Relaxed structures from a DFT study of these cases:
- Mg in place of one Ti atom 1.3 Å below the Al-terminated Al3Ti(110) surface
- Mg in place of one Ti atom 4.0 Å below the Al-terminated Al3Ti(110) surface

They can include metastable forms, forms that only their symmetry keeps from distorting, and reference structures, such as a clean host or a free molecule. Many lattices were held, and may come from another functional. Learned potentials proposed many of the starting structures, and made any amorphous part.

A slab (42 Al, 1 Mg and 11 Ti atoms), relaxed in rev-vdW-DF2 with the first 18 atoms held:
54
Lattice="9.1961 0 0 -4.0263 7.6053 0 0 0 24.3" pbc="T T F"
Al 4.598 0 5.5
Al 6.992 1.268 5.5
Al 0.191 2.535 5.5
Al 2.585 3.803 5.5
Al 4.979 5.07 5.5
Al -1.823 6.338 5.5
Ti 0 0 6.854
Al 2.394 1.268 6.854
Ti 4.789 2.535 6.854
Al -2.013 3.803 6.854
Ti 0.381 5.07 6.854
Al 2.776 6.338 6.854
Al 4.598 0 8.209
Al 6.992 1.268 8.209
Al 0.191 2.535 8.209
Al 2.585 3.803 8.209
Al 4.979 5.07 8.209
Al -1.823 6.338 8.209
Ti 2.392 1.266 9.625
Al 4.789 2.534 9.567
Ti -2.011 3.803 9.625
Al 0.384 5.071 9.564
Al 5.168 7.604 9.564
Ti 2.776 6.337 9.659
Al 6.992 1.261 10.938
Al 0.191 2.534 10.926
Al 2.586 3.808 10.938
Al 4.974 5.072 10.938
Al -1.822 6.337 10.926
Al 0.577 7.602 10.938
Ti 0.01 0.004 12.257
Al 2.4 1.269 12.304
Ti 4.789 2.534 12.274
Al 7.178 3.799 12.304
Ti 0.372 5.064 12.257
Al 2.776 6.337 12.406
Al 0.191 2.533 13.622
Al -1.822 6.335 13.622
Al 7.007 1.289 13.653
Al 2.57 3.779 13.653
Al 5.006 5.068 13.653
Al 0.545 7.604 13.653
Ti 2.397 1.267 15.002
Ti 7.18 3.8 15.003
Al 4.788 2.534 15.097
Al 0.035 0.014 15.159
Al 0.347 5.049 15.163
Mg 2.774 6.336 15.447
Al 0.191 2.532 16.27
Al -1.822 6.335 16.271
Al 4.496 0.161 16.435
Al 6.915 1.441 16.436
Al 2.661 3.627 16.435
Al 5.08 4.907 16.435

A slab (42 Al, 1 Mg and 11 Ti atoms), relaxed in rev-vdW-DF2 with the first 18 atoms held:
54
Lattice="9.1961 0 0 -4.0263 7.6053 0 0 0 24.3" pbc="T T F"
Al 4.598 0 5.5
Al 6.992 1.268 5.5
Al 0.191 2.535 5.5
Al 2.585 3.803 5.5
Al 4.979 5.07 5.5
Al -1.823 6.338 5.5
Ti 0 0 6.854
Al 2.394 1.268 6.854
Ti 4.789 2.535 6.854
Al -2.013 3.803 6.854
Ti 0.381 5.07 6.854
Al 2.776 6.338 6.854
Al 4.598 0 8.209
Al 6.992 1.268 8.209
Al 0.191 2.535 8.209
Al 2.585 3.803 8.209
Al 4.979 5.07 8.209
Al -1.823 6.338 8.209
Al 0.008 0.003 9.565
Ti 2.398 1.269 9.643
Al 4.789 2.534 9.576
Ti 7.179 3.8 9.643
Al 0.373 5.065 9.565
Ti 2.775 6.338 9.665
Al 7.024 1.261 10.916
Al 2.552 3.808 10.916
Al 4.992 5.1 10.916
Al 0.557 7.575 10.916
Al 0.19 2.534 10.95
Al -1.823 6.337 10.95
Ti 0.407 5.084 12.284
Al 2.774 6.337 12.335
Ti 5.142 7.591 12.285
Al 2.346 1.242 12.356
Mg 4.788 2.535 12.442
Al -1.967 3.827 12.356
Al 7.049 1.235 13.71
Al 0.189 2.535 13.66
Al 2.525 3.835 13.71
Al 4.984 5.137 13.71
Al -1.824 6.337 13.66
Al 0.564 7.538 13.71
Ti 2.773 6.337 15.024
Ti 2.398 1.27 15.103
Ti 7.174 3.799 15.103
Al 0.005 0.003 15.207
Al 0.371 5.065 15.206
Al 4.786 2.534 15.473
Al 7 1.245 16.348
Al 0.187 2.534 16.316
Al 2.571 3.823 16.348
Al 4.965 5.09 16.348
Al -1.826 6.337 16.316
Al 0.58 7.583 16.348
